Relaxed structures: amorphous Sn58Ga30W12 oxide

A learned potential made each cell by melting and quenching, and DFT then relaxed it at 0 K.

A cell of the glass, with its volume free (Ga10O65Sn19W4), relaxed in r2SCAN+rVV10:
98
Lattice="10.6511 0 0 0 10.6511 0 0 0 10.6511" pbc="T T T"
Sn 6.207 8.581 0.001
Ga 9.211 7.393 0.053
O 5.877 1.829 0.622
O 7.759 9.897 0.585
O 8.712 4.638 0.746
O 8.711 1.741 0.795
O 2.847 6.277 0.824
O 7.543 7.217 0.857
O 0.008 10.112 1.044
Ga 3.684 10.514 1.124
O 1.896 1.685 1.166
O 3.86 3.6 1.407
O 10.492 7.202 1.384
O 4.845 9.02 1.403
O 2.311 9.19 1.439
O 0.868 4.148 1.485
Sn 6.992 5.421 1.744
Ga 9.02 3.192 1.998
Sn 8.946 0.095 2.051
W 2.222 3.101 2.107
O 5.343 6.586 2.242
Sn 3.534 7.632 2.227
Ga 0.602 8.763 2.291
O 4.192 0.848 2.573
O 7.128 3.506 2.569
Sn 6.015 1.831 2.657
Sn 0.437 5.824 2.782
O 7.303 0.461 3.171
O 9.743 1.737 3.158
O 9.58 4.54 3.195
O 1.705 7.472 3.158
O 9.77 9.316 3.308
O 1.976 4.911 3.633
O 7.448 5.966 3.669
O 2.188 2.32 3.777
O 4.2 8.08 4.082
Sn 5.909 7.087 4.205
O 5.134 2.462 4.355
O 4.504 5.333 4.408
O 10.048 6.762 4.384
Sn 3.582 1.1 4.585
O 7.253 8.657 4.639
Sn 8.834 5.188 5.026
O 2.272 10.092 4.995
Sn 9.547 1.673 5.144
O 4.887 10.31 5.078
Ga 2.783 5.536 5.205
Sn 9.378 8.518 5.203
Ga 5.541 4.128 5.252
O 9.907 3.609 5.614
O 7.325 3.975 5.73
O 10.126 10.466 5.691
O 7.702 1.356 5.859
Sn 3.687 8.751 5.958
Sn 6.642 10.227 6.013
O 5.857 6.425 6.128
O 2.734 7.046 6.304
O 2.274 4.222 6.437
O 8.471 6.768 6.358
O 3.04 1.539 6.477
O 0.427 1.921 6.511
Sn 1.456 0.182 6.717
O 0.051 5.508 6.812
O 5.086 3.523 6.926
O 0.012 8.471 6.918
O 8.146 9.105 6.908
O 5.579 8.651 6.992
Ga 6.666 2.473 7.123
W 0.464 3.713 7.302
O 5.79 0.804 7.39
W 6.979 7.242 7.371
Ga 3.365 3.089 7.54
O 3.118 9.827 7.576
Ga 9.488 9.795 8.124
O 6.965 5.623 8.198
Sn 0.323 6.973 8.175
O 9.679 3.622 8.436
O 0.554 0.011 8.487
O 1.63 2.979 8.458
Ga 4.348 0.27 8.574
O 8.513 0.601 8.554
O 1.583 5.623 8.925
O 4.128 2.134 9.021
O 7.017 2.852 8.994
O 7.246 8.07 9.014
O 3.898 4.798 9.251
O 9.416 6.184 9.308
O 1.912 7.954 9.318
Sn 8.165 4.546 9.447
O 10.065 8.613 9.544
W 3.112 6.396 9.713
O 4.576 7.485 9.692
O 5.708 10.329 9.737
Sn 7.356 0.946 10.056
Sn 1.255 9.729 10.121
O 3.058 10.63 10.066
Sn 4.957 3.372 10.294
O 6.255 4.819 10.637

A cell of the glass, with its volume free (Ga10O67Sn20W4), relaxed in r2SCAN+rVV10:
101
Lattice="10.9883 0 0 0 10.9883 0 0 0 10.9883" pbc="T T T"
Sn 5.753 3.421 0.014
O 4.356 5.006 0.025
O 4.486 1.918 0.091
O 4.868 8.42 0.136
O 3.226 10.826 0.31
O 9.275 10.236 0.438
O 1.421 2.562 0.523
O 10.039 7.203 0.524
Sn 5.16 10.507 0.505
O 10.307 4.23 0.889
O 6.816 0.625 1.076
W 10.787 2.629 1.303
Sn 1.875 9.924 1.401
O 0.497 0.331 1.528
O 5.866 6.311 1.571
O 7.863 8.301 1.668
O 2.027 8.061 2.019
O 6.504 3.244 2.116
W 9.197 7.134 2.146
O 8.267 5.625 2.152
O 9.3 1.612 2.355
O 5.344 9.698 2.435
Sn 9.845 10.59 2.39
O 10.471 8.73 2.752
Sn 7.234 1.449 2.905
O 0.3 2.894 3.095
Sn 6.463 5.066 3.085
O 2.9 10.687 3.112
Ga 7.062 9.031 3.188
O 8.078 10.575 3.341
O 10.42 6.36 3.503
Sn 1.18 7.462 3.691
O 5.468 1.006 3.767
O 4.648 4.174 3.787
O 8.244 7.633 4.015
W 4.236 10.011 4.137
O 10.857 0.154 4.191
O 5.562 6.457 4.341
O 3.482 8.443 4.338
O 2.066 5.92 4.534
O 8.192 2.103 4.581
Sn 10.247 2.082 4.597
Ga 4.726 2.46 4.609
O 7.832 4.96 4.614
O 6.076 9.235 4.747
Sn 3.861 5.495 5.132
Ga 9.107 6.307 5.053
O 3.114 2.058 5.228
O 0.693 8.301 5.458
O 9.881 3.712 5.72
Ga 7.89 3.529 5.766
Sn 10.699 9.971 5.788
O 5.991 3.133 5.883
Sn 6.163 7.625 5.884
O 4.171 10.536 5.89
O 8.885 9.425 6.341
O 9.858 1.016 6.42
O 10.433 6.138 6.362
O 4.424 6.799 6.605
O 7.76 6.728 6.654
O 1.016 2.581 6.839
O 3.568 4.314 6.778
Ga 2.9 2.513 6.968
O 6.775 0.681 7.182
Ga 8.428 10.978 7.157
Sn 10.921 4.385 7.337
Ga 0.742 7.219 7.257
O 0.77 10.504 7.386
O 7.921 3.419 7.635
O 5.752 8.718 7.554
Sn 6.087 2.606 7.828
O 2.121 8.256 7.812
Sn 5.151 10.641 7.771
O 4.358 1.518 7.887
O 1.45 5.553 7.984
Ga 3.943 8.001 8.008
Sn 0.079 1.288 8.157
O 10.412 7.884 8.431
Sn 8.444 7.057 8.491
O 9.303 0.247 8.818
O 10.445 3.076 8.807
Sn 3.412 4.88 8.756
O 9.399 5.346 8.812
O 3.748 9.756 8.845
Ga 1.89 9.874 8.843
O 2.576 3.13 8.998
O 5.297 4.029 8.95
O 1.601 0.737 9.362
O 3.917 6.719 9.365
O 8.261 8.691 9.554
O 7.073 2.172 9.69
Sn 8.697 3.641 9.683
O 6.634 6.668 9.701
O 6.194 10.63 9.746
Sn 10.126 8.799 10.249
Sn 8.025 0.486 10.411
Ga 2.744 1.839 10.398
O 1.056 9.272 10.47
O 9.423 2.031 10.904
O 7.414 4.489 10.887
W 5.312 6.702 10.875

A cell of the glass, with its volume free (Ga10O65Sn19W4), relaxed in r2SCAN+rVV10:
98
Lattice="10.6858 0 0 0 10.6858 0 0 0 10.6858" pbc="T T T"
O 8.278 0.163 0.095
W 4.135 4.296 0.227
O 9.66 8.154 0.244
Sn 2.525 9.484 0.153
O 8.634 3.392 0.406
Ga 0.437 6.906 0.466
Sn 7.8 7.561 0.839
O 5.688 4.574 1.028
O 3.786 2.526 1.126
O 10.642 5.247 1.1
O 5.683 7.484 1.148
O 0.827 10.473 1.085
O 2.753 4.915 1.181
Ga 7.204 0.732 1.442
O 0.626 2.707 1.466
O 1.525 7.976 1.455
Sn 7.51 4.18 1.918
O 3.361 9.692 1.927
O 5.56 0.172 2.095
O 6.634 2.393 2.061
O 8.348 6.011 2.058
O 7.437 8.874 2.304
Sn 2.283 3.324 2.45
Sn 5.176 8.869 2.544
O 8.573 0.553 2.771
Ga 10.098 5.199 2.942
Sn 1.101 9.449 2.879
Sn 4.892 1.912 3.01
O 9.113 3.572 3.079
O 4.114 3.848 3.348
O 2.868 1.628 3.494
O 1.22 4.694 3.459
O 4.191 7.275 3.471
O 10.049 8.612 3.72
O 0.527 0.468 3.847
O 6.691 4.533 3.751
Sn 9.63 1.809 3.916
Sn 8.223 9.6 4.02
Sn 4.962 5.485 4.12
O 6.173 9.641 4.317
O 2.345 9.302 4.386
O 9.431 5.893 4.625
O 5.577 1.586 4.921
O 0.302 2.748 4.944
O 6.387 6.62 5.003
O 1.194 6.72 5.129
Ga 7.765 5.31 5.206
Sn 2.983 7.669 5.25
O 8.813 0.502 5.328
Sn 1.764 1.39 5.262
Ga 1.601 4.789 5.272
O 3.446 5.651 5.44
Sn 10.139 7.568 5.633
O 8.269 8.465 5.759
Sn 5.106 10.55 5.835
O 2.61 3.175 5.881
O 7.984 3.501 5.888
O 4.639 8.566 5.924
O 3.154 0.262 6.313
O 5.471 4.185 6.334
O 0.231 9.243 6.441
Sn 6.425 7.76 6.647
O 0.494 4.516 6.758
Ga 9.784 10.677 6.812
W 6.747 2.844 7.019
O 0.752 0.92 7.072
O 7.767 6.155 7.058
Sn 3.781 3.846 7.284
O 2.497 8.086 7.266
O 6.289 9.771 7.322
O 4.961 1.937 7.463
O 7.537 1.336 7.594
O 10.335 6.809 7.588
Sn 1.866 9.951 7.64
O 2.57 5.356 7.845
O 5.223 7 8.071
W 0.54 5.402 8.306
O 6.979 3.768 8.525
O 9.152 10.127 8.47
Ga 3.236 6.995 8.592
Ga 7.909 5.407 8.713
Sn 7.21 10.478 9.012
Ga 4.393 1.383 9.229
O 9.621 4.774 9.16
O 3.01 0.193 9.256
O 3.882 3.229 9.296
O 1.014 9.346 9.389
O 1.093 3.912 9.566
O 1.386 6.603 9.561
O 10.364 1.641 9.924
O 4.211 5.757 9.875
Ga 5.523 7.412 9.92
O 3.773 8.283 9.863
O 6.943 8.688 9.857
O 5.912 0.89 10.05
O 7.161 6.181 10.146
Sn 10.109 10.187 10.32
W 10.422 3.271 10.651

A cell of the glass, with its volume free (Ga10O65Sn19W4), relaxed in r2SCAN+rVV10:
98
Lattice="10.6716 0 0 0 10.6716 0 0 0 10.6716" pbc="T T T"
Ga 3.673 10.524 0.074
O 8.332 3.746 0.179
O 1.976 3.223 0.324
Sn 6.589 2.817 0.46
Ga 8.323 10.468 0.465
O 8.129 6.606 0.587
O 4.854 9.19 0.619
Ga 6.239 6.263 0.672
O 9.812 1.058 0.755
Sn 1.245 1.43 0.933
Sn 3.683 4.267 0.934
O 9.555 8.924 0.93
O 5.853 4.528 1.186
Sn 0.807 8.791 1.241
O 3.266 1.007 1.408
O 4.24 6.327 1.359
O 10.15 5.014 1.733
O 2.55 8.116 1.802
O 6.172 1.689 2.041
O 7.405 9.837 1.976
O 6.444 7.397 2.154
O 0.956 10.517 2.314
Sn 8.434 7.985 2.371
Ga 5.614 9.183 2.387
O 2.189 5.228 2.51
O 0.66 2.27 2.737
O 8.411 3.013 2.74
O 3.744 3.301 2.66
Ga 4.275 1.56 2.921
W 9.395 4.47 3.17
Sn 3.285 6.779 3.202
O 10.353 7.805 3.258
O 8.155 5.762 3.52
O 5.136 10.663 3.499
Sn 7.336 1.602 3.742
Sn 1.962 3.586 3.7
O 9.235 0.595 3.758
O 4.724 8.104 3.837
O 4.826 5.5 3.921
W 0.321 0.651 3.986
O 2.645 1.615 4.212
O 7.622 8.293 4.234
O 0.084 4.178 4.342
Sn 6.36 6.794 4.263
O 5.573 2.511 4.431
O 0.73 9.724 4.676
O 2.004 6.954 4.807
W 0.122 7.766 5.157
O 7.026 0.414 5.396
O 8.211 2.602 5.391
Sn 4.957 4.102 5.405
O 2.886 4.308 5.414
O 3.225 9.95 5.388
Sn 5.102 0.002 5.527
O 0.574 1.534 5.585
O 10.149 6.24 5.579
O 6.434 5.585 5.904
Ga 2.378 1.05 6.076
O 9.576 8.657 6.157
Ga 2.424 5.865 6.412
O 4.156 1.575 6.469
W 7.963 1.668 6.939
O 3.985 6.856 6.945
O 1.326 7.925 6.913
Sn 3.157 8.816 7.051
O 5.088 9.535 7.178
O 4.858 4.21 7.431
O 8.561 0.049 7.468
O 2.137 10.577 7.573
O 6.386 1.967 7.681
O 6.85 7.851 7.746
Sn 5.843 6.039 7.832
O 1.421 5.588 7.929
O 9.022 2.701 7.953
Sn 8.662 8.714 7.998
O 2.515 2.816 8.159
Sn 4.408 2.317 8.357
O 9.467 6.84 8.512
Ga 0.609 7.241 8.557
O 10.455 9.145 8.833
Ga 0.881 10.575 8.855
O 7.116 5.039 8.956
O 3.505 8.649 9.104
Sn 5.663 9.127 9.13
Ga 1.676 4.107 9.191
O 4.723 0.403 9.342
O 0.558 1.592 9.42
O 10.479 4.236 9.627
O 7.589 9.376 9.696
Sn 8.861 5.443 9.819
O 5.373 7.007 9.751
Sn 9.467 2.391 9.905
O 3.097 5.273 9.939
O 7.616 1.335 10.185
O 4.792 2.939 10.232
O 1.242 7.405 10.334
Sn 3.286 7.218 10.516
O 1.759 10.217 10.556

A cell of the glass, with its volume free (Ga10O67Sn20W4), relaxed in r2SCAN+rVV10:
101
Lattice="10.807 0 0 0 10.807 0 0 0 10.807" pbc="T T T"
O 10.214 8.924 0.162
O 5.882 4.802 0.41
O 0.723 6.184 0.383
O 3.399 6.525 0.407
O 6.642 2.015 0.584
Ga 2.343 2.296 0.602
Sn 7.299 6.276 0.639
O 5.187 10.185 0.68
O 2.513 4.139 0.841
O 5.848 7.47 1.457
O 7.515 9.377 1.464
O 3.192 0.851 1.629
Ga 5.08 1.109 1.646
W 9.335 9.176 1.632
Ga 2.656 9.523 1.642
O 10.101 4.179 1.741
O 8.864 7.109 1.66
O 9.588 0.162 1.825
Ga 6.605 3.512 1.775
O 0.965 2.153 1.881
Sn 2.045 5.814 1.926
Sn 9.742 2.142 2.071
O 1.92 7.803 2.139
O 7.605 4.973 2.194
O 4.94 2.957 2.361
W 5.882 8.968 2.474
O 4.122 9.154 2.72
O 7.909 2.401 2.899
O 6.059 0.187 2.986
O 1.535 10.095 3.046
Sn 9.321 5.597 3.077
O 10.028 8.751 3.261
O 3.104 4.877 3.354
Sn 1.652 1.199 3.496
O 0.478 6.145 3.506
Sn 1.016 8.215 3.895
O 10.519 1.658 3.956
O 5.663 5.344 3.98
O 6.356 8.24 4.025
W 4.481 3.963 4.146
O 3.13 2.306 4.343
Sn 7.102 1.267 4.421
O 8.537 6.677 4.543
O 5.739 2.641 4.724
O 9.755 4.405 4.827
O 2.726 7.832 4.767
Sn 6.744 6.516 5.253
O 1.496 0.643 5.553
Ga 0.027 5.81 5.588
O 7.009 10.464 5.556
Ga 10.419 1.208 5.747
O 0.145 7.711 5.72
O 8.499 1.893 5.816
O 4.148 4.283 5.897
O 4.182 10.507 5.9
O 1.563 5.016 6.131
Sn 3.285 1.436 6.161
Sn 3.589 8.692 6.232
O 9.811 10.326 6.217
O 7.011 4.516 6.281
O 5.046 7.283 6.329
Sn 8.858 3.73 6.568
O 5.017 2.095 7.117
O 10.745 2.552 7.094
Ga 5.525 3.928 7.205
O 7.47 6.854 7.155
Sn 7.964 10.163 7.223
O 9.861 5.372 7.327
Sn 0.167 8.976 7.304
O 2.175 8.899 7.663
O 2.602 2.457 7.802
Sn 1.434 4.115 7.811
O 9.09 8.686 8.012
O 6.302 9.242 8.048
Sn 5.803 7.129 8.235
O 0.364 10.697 8.428
O 8.71 2.968 8.517
O 5.064 5.264 8.506
Sn 9.013 6.769 8.591
O 0.297 7.373 8.71
O 8.483 0.548 8.815
Ga 4.338 1.819 8.808
O 3.628 0.1 8.888
O 6.372 3.238 8.952
O 2.501 5.405 8.978
Sn 10.414 1.75 9.085
O 4.242 8.022 9.13
O 6.044 0.802 9.236
Ga 1.9 10.519 9.407
O 0.392 3.66 9.497
Sn 5.151 9.776 9.588
W 7.43 1.998 9.658
O 7.198 7.307 9.727
Sn 1.979 7.219 9.861
O 8.86 5.46 10.138
O 1.318 1.298 10.202
O 3.968 2.724 10.312
Sn 4.052 4.796 10.335
O 2.244 9.165 10.628
O 9.166 2.146 10.777
Ga 10.438 4.753 10.793

A cell of the glass, with its volume free (Ga10O65Sn19W4), relaxed in r2SCAN+rVV10:
98
Lattice="10.7174 0 0 0 10.7174 0 0 0 10.7174" pbc="T T T"
W 10.441 1.152 0.109
O 6.522 8.273 0.116
O 1.203 2.231 0.219
O 0.135 7.755 0.19
O 6.163 0.129 0.519
Sn 9.743 4.749 0.464
Sn 1.804 6.655 0.544
O 8.913 9.369 0.515
O 1.043 10.329 0.538
O 3.639 0.064 0.873
O 0.885 4.992 1.037
O 3.541 5.781 1.038
O 8.698 6.482 1.009
O 3.68 3.094 1.408
O 5.982 5.41 1.36
Sn 5.029 1.496 1.518
O 6.657 2.758 1.567
Sn 9.741 7.991 1.849
O 9.952 1.1 1.887
Ga 1.904 2.64 1.874
O 2.356 7.95 1.976
Ga 2.172 10.012 2.04
O 8.9 4.063 2.313
Ga 6.989 4.349 2.625
O 2.142 1.081 2.842
Sn 4.332 6.116 2.828
O 0.307 9.272 2.814
O 0.735 3.362 3.139
O 8.444 8.834 3.118
O 5.285 7.675 3.303
O 10.563 6.751 3.368
O 4.867 1.255 3.507
O 7.758 1.33 3.509
Sn 9.574 2.366 3.474
O 5.347 4.585 3.711
Ga 1.603 7.912 3.786
O 2.8 9.54 3.84
O 2.578 6.043 3.921
O 7.674 6.12 3.865
O 6.291 9.824 4.114
Sn 6.968 7.978 4.291
Ga 1.742 4.378 4.386
Sn 9.813 9.791 4.368
Sn 3.157 0.717 4.566
Sn 9.429 5.55 4.6
O 10.202 0.934 4.742
W 6.575 0.76 4.752
O 3.095 3.195 4.814
O 8.597 3.622 4.806
O 0.583 8.687 5.311
O 0.285 4.636 5.441
O 6.171 2.521 5.493
Sn 4.795 3.999 5.6
O 8.582 8.714 5.616
O 4.774 0.207 5.904
O 7.621 0.46 6.112
O 2.01 0.655 6.187
O 6.2 7.924 6.237
O 6.608 4.798 6.418
Ga 7.659 3.213 6.554
O 4.209 5.727 6.633
O 9.432 6.29 6.551
O 3.055 8.402 6.668
Sn 1.459 9.616 6.856
Sn 4.861 9.288 7.084
O 1.327 6.092 7.238
O 4.245 3.038 7.286
O 9.167 3.8 7.432
Sn 6.013 6.286 7.545
Sn 8.86 8.075 7.47
W 10.634 4.874 7.563
O 0.985 3.397 7.721
Sn 3.022 6.686 8.003
O 10.682 8.675 8.011
O 6.984 2.339 8.169
Ga 5.152 1.797 8.336
Ga 2.665 3.198 8.271
O 4.821 7.72 8.417
O 7.702 6.834 8.571
O 7.741 9.494 8.614
O 2.13 9.929 8.743
O 4.984 10.612 8.654
O 3.29 1.809 9.225
O 10.482 0.214 9.299
O 3.009 4.782 9.253
O 10.386 5.432 9.258
O 5.599 5.469 9.416
O 2.299 7.573 9.616
Ga 3.343 0.085 9.773
Ga 0.699 9.172 9.754
O 5.425 2.615 10.148
Sn 7.494 2.664 10.17
O 7.917 4.595 10.253
O 8.341 0.884 10.394
O 9.619 2.866 10.417
W 7.415 9.836 10.386
Sn 7.023 6.377 10.561
Sn 4.435 4.355 10.65
